Relaxed point defects in Gd2Ru2O7 (Fd-3m)

Each is one defect in a periodic cell, named by the atoms that it adds and removes. Nearby atoms may have rearranged, and its site needn't be the most stable one. Unless it was free, the lattice is the bulk crystal's, which may come from another functional.

One Ru vacancy (Gd16O56Ru15, net moment 2 μB), relaxed in r2SCAN:
87
Lattice="-10.2352 0 0 5.1176 -5.1176 -10.2284 0 -20.4704 -20.4567" pbc="T T T"
O -0.838 -24.313 -29.408
Gd -5.113 -23.039 -28.132
Ru 0.072 -23.01 -28.097
Gd 2.526 -22.998 -25.583
O -1.365 -21.868 -24.627
O -3.881 -22.199 -24.326
O 3.318 -19.209 -24.309
O 1.383 -21.435 -24.208
O -0.909 -19.123 -24.213
O -6.333 -21.739 -23.864
Gd -2.504 -20.495 -23.079
Ru 2.537 -20.544 -23.068
Ru -0.014 -17.969 -23.068
Gd -5.117 -17.939 -23.025
O 1.264 -19.219 -22.218
O -6.395 -19.634 -21.758
O -3.42 -16.651 -21.75
O 0.84 -16.658 -21.761
O 3.838 -16.651 -21.752
O -1.255 -18.753 -21.718
O -3.821 -19.209 -21.318
Gd -7.652 -17.938 -20.469
Ru -2.564 -17.916 -20.47
Ru 0.014 -15.37 -20.469
O -1.279 -16.644 -19.623
O -8.939 -19.193 -19.185
O -1.675 -19.188 -19.178
O -3.862 -17.068 -19.247
O 1.303 -16.196 -19.177
O -6.372 -16.619 -18.72
Gd -2.593 -15.363 -17.878
Ru -7.621 -15.341 -17.87
Gd -5.096 -12.85 -17.859
O 1.279 -14.094 -17.096
O -4.156 -16.738 -16.73
O -6.468 -14.445 -16.725
O -8.483 -16.604 -16.603
O -1.258 -16.637 -16.632
O -1.217 -13.653 -16.63
O -3.722 -13.99 -16.31
Gd 0.01 -15.364 -15.366
Gd -7.619 -12.853 -15.355
Ru -2.575 -12.843 -15.414
Ru 0.017 -10.254 -15.355
Gd -5.109 -10.248 -15.343
O -1.273 -11.545 -14.538
O -8.964 -14.089 -14.084
O -3.868 -11.99 -14.107
O 1.288 -11.111 -14.071
O -3.835 -8.98 -14.077
O -0.868 -8.976 -14.067
O 3.416 -9.021 -14.079
O -6.379 -11.516 -13.613
Ru -7.682 -10.26 -12.789
Gd -2.551 -10.242 -12.805
Ru 0.01 -7.695 -12.793
O 1.281 -8.981 -11.951
O -6.394 -9.384 -11.511
O -1.285 -8.562 -11.532
O -3.405 -6.375 -11.462
O 0.859 -6.426 -11.512
O 3.849 -6.394 -11.501
O -3.829 -8.959 -11.086
Gd -0.002 -10.23 -10.259
Gd -7.652 -7.703 -10.241
Ru -2.556 -7.674 -10.239
Ru 0.019 -5.138 -10.241
Gd 5.111 -5.117 -10.222
O -1.263 -6.417 -9.391
O -8.961 -8.969 -8.98
O -5.971 -8.961 -8.969
O -1.72 -8.983 -8.992
O -3.821 -6.818 -8.959
O 1.306 -5.979 -8.97
O -6.373 -6.401 -8.531
Ru -5.095 -7.672 -7.692
Ru -7.66 -5.13 -7.688
Gd -2.533 -5.119 -7.684
O 1.267 -3.904 -6.846
O -8.508 -6.356 -6.384
O -4.244 -6.408 -6.41
O -1.266 -6.391 -6.397
O -6.379 -4.252 -6.414
O -1.263 -3.321 -6.401
O -3.81 -3.847 -5.943
Ru -2.513 -2.544 -5.067
Gd 0.008 -2.526 -2.603
